Relaxed structures: P-3m1 La2O3(0001) on Fm-3m Mg2Si(111)

4 cells of La2O3(0001) on 3 of Mg2Si(111), with [2-1-10] along [1-21]; the film is strained by −1.4% and −1.4% in the plane and +1.9% along its normal. The learned potential PET-MAD placed the film on the substrate, for up to three pairs of terminations. DFT then relaxed up to 6 Å on each side of the interface, with the rest of the substrate held and the rest of the film rigid, and the same atoms of each slab alone.

The interface (24 La, 42 Mg, 36 O and 21 Si atoms), relaxed in r2SCAN+rVV10:
123
Lattice="0 7.7426 0 -6.7053 -3.8713 0 0 0 56" pbc="T T F"
Mg -2.235 -1.288 6.81
Mg -4.47 2.583 6.81
Mg 0 2.583 6.81
Si -4.47 0.001 7.489
Si 0 0.001 7.489
Si -2.235 3.872 7.489
Mg -4.469 -2.58 8.479
Mg -6.704 1.291 8.479
Mg -2.234 1.291 8.479
Mg -6.704 -3.871 10.259
Mg -4.469 0 10.259
Mg -2.234 3.872 10.259
Si -4.47 -2.58 11.191
Si -2.235 1.291 11.191
Si 0.001 5.162 11.191
Mg -2.235 -1.29 12.087
Mg -4.47 2.581 12.087
Mg 0 2.581 12.087
Mg -4.47 -2.581 13.912
Mg -2.235 1.29 13.912
Mg 0 5.162 13.912
Si -2.235 -1.29 14.825
Si -4.47 2.581 14.825
Si 0 2.581 14.825
Mg -4.47 0 15.737
Mg 0 0 15.737
Mg -2.235 3.871 15.737
Mg -2.235 -1.29 17.562
Mg -4.47 2.581 17.562
Mg 0 2.581 17.562
Si -4.47 0 18.475
Si 0 0 18.475
Si -2.235 3.871 18.475
Mg -4.47 -2.581 19.387
Mg -2.235 1.29 19.387
Mg 0 5.162 19.387
Mg -4.47 0 21.212
Mg 0 0 21.212
Mg -2.235 3.871 21.212
Si -4.47 -2.581 22.125
Si -2.235 1.29 22.125
Si 0 5.162 22.125
Mg -2.235 -1.29 23.037
Mg -4.47 2.581 23.037
Mg 0 2.581 23.037
Mg -4.47 -2.581 24.862
Mg -2.235 1.29 24.862
Mg 0 5.162 24.862
Si -4.47 2.581 25.738
Si -2.235 -1.29 25.794
Si 0 2.581 25.792
Mg -4.485 0.031 26.706
Mg -2.255 3.843 26.706
Mg -6.671 3.868 26.706
Mg -2.236 -1.29 28.47
Mg -4.47 2.581 28.495
Mg 0 2.581 28.532
Si -4.508 0.104 29.475
Si -2.306 3.787 29.475
Si -6.596 3.853 29.475
Mg -4.372 -2.401 30.258
Mg -2.13 1.117 30.257
Mg -0.204 5.158 30.258
O -4.414 -1.863 32.204
O -1.643 0.885 32.203
O -0.648 4.854 32.204
La -5.972 -3.389 32.9
La -5.253 0.397 32.902
La -2.186 2.996 32.9
La -2.235 -1.29 33.052
O -4.47 2.583 33.148
O 0 2.582 34.245
O -3.397 0.26 34.598
O -2.993 4.673 34.598
O -0.312 6.689 34.597
La -4.468 2.583 35.95
La -4.428 -1.322 36.115
La -1.166 0.629 36.115
La -1.108 4.571 36.115
O -5.545 0.672 36.71
O -2.276 2.607 36.711
O -5.585 4.47 36.711
O -2.234 -1.288 36.885
O -4.469 -1.288 38.568
O -1.117 0.647 38.568
O -4.469 2.583 38.568
O -1.117 4.519 38.568
La -5.586 -3.223 39.248
La -2.233 -1.288 39.248
La -5.586 0.648 39.248
La -2.233 2.584 39.248
O -6.702 -1.29 40.774
O -3.35 0.645 40.774
O -6.702 2.581 40.774
O -3.35 4.517 40.774
La -4.467 -1.287 42.299
La -1.115 0.649 42.299
La -4.467 2.584 42.299
La -1.115 4.52 42.299
O -5.586 -3.223 42.979
O -2.233 -1.288 42.979
O -5.586 0.648 42.979
O -2.233 2.584 42.979
O -4.468 -1.288 44.748
O -1.115 0.648 44.748
O -4.468 2.584 44.748
O -1.115 4.519 44.748
La -5.588 -3.225 45.44
La -2.235 -1.289 45.44
La -5.588 0.646 45.44
La -2.235 2.582 45.44
O -6.699 -1.285 46.962
O -3.346 0.651 46.962
O -6.699 2.587 46.962
O -3.346 4.522 46.962
La -4.47 -1.289 48.516
La -1.117 0.647 48.516
La -4.47 2.583 48.516
La -1.117 4.518 48.516
O -5.586 -3.224 49.178
O -2.233 -1.288 49.178
O -5.586 0.647 49.178
O -2.233 2.583 49.178

The strained slab of P-3m1 La2O3(0001) alone (24 La and 36 O atoms), relaxed in r2SCAN+rVV10:
60
Lattice="0 7.7426 0 -6.7053 -3.8713 0 0 0 30.24" pbc="T T F"
O -4.467 -1.285 6.745
O -1.115 0.651 6.745
O -4.467 2.586 6.745
O -1.115 4.522 6.745
La -5.585 -3.22 7.39
La -2.232 -1.285 7.39
La -5.585 0.651 7.39
La -2.232 2.587 7.39
O -6.702 -1.286 8.927
O -3.35 0.65 8.927
O -6.702 2.586 8.927
O -3.35 4.521 8.927
La -4.468 -1.286 10.445
La -1.115 0.65 10.445
La -4.468 2.586 10.445
La -1.115 4.521 10.445
O -5.585 -3.221 11.129
O -2.232 -1.286 11.129
O -5.585 0.65 11.129
O -2.232 2.586 11.129
O -4.468 -1.286 12.916
O -1.115 0.649 12.916
O -4.468 2.585 12.916
O -1.115 4.521 12.916
La -5.585 -3.221 13.596
La -2.232 -1.286 13.596
La -5.585 0.65 13.596
La -2.232 2.586 13.596
O -6.701 -1.288 15.122
O -3.348 0.648 15.122
O -6.701 2.583 15.122
O -3.348 4.519 15.122
La -4.466 -1.285 16.647
La -1.113 0.651 16.647
La -4.466 2.587 16.647
La -1.113 4.522 16.647
O -5.584 -3.221 17.327
O -2.232 -1.285 17.327
O -5.584 0.65 17.327
O -2.232 2.586 17.327
O -4.466 -1.285 19.095
O -1.114 0.65 19.095
O -4.466 2.586 19.095
O -1.114 4.522 19.095
La -5.587 -3.223 19.788
La -2.234 -1.287 19.788
La -5.587 0.649 19.788
La -2.234 2.584 19.788
O -6.697 -1.282 21.309
O -3.345 0.653 21.309
O -6.697 2.589 21.309
O -3.345 4.525 21.309
La -4.469 -1.287 22.864
La -1.116 0.649 22.864
La -4.469 2.585 22.864
La -1.116 4.52 22.864
O -5.585 -3.222 23.526
O -2.232 -1.286 23.526
O -5.585 0.65 23.526
O -2.232 2.585 23.526
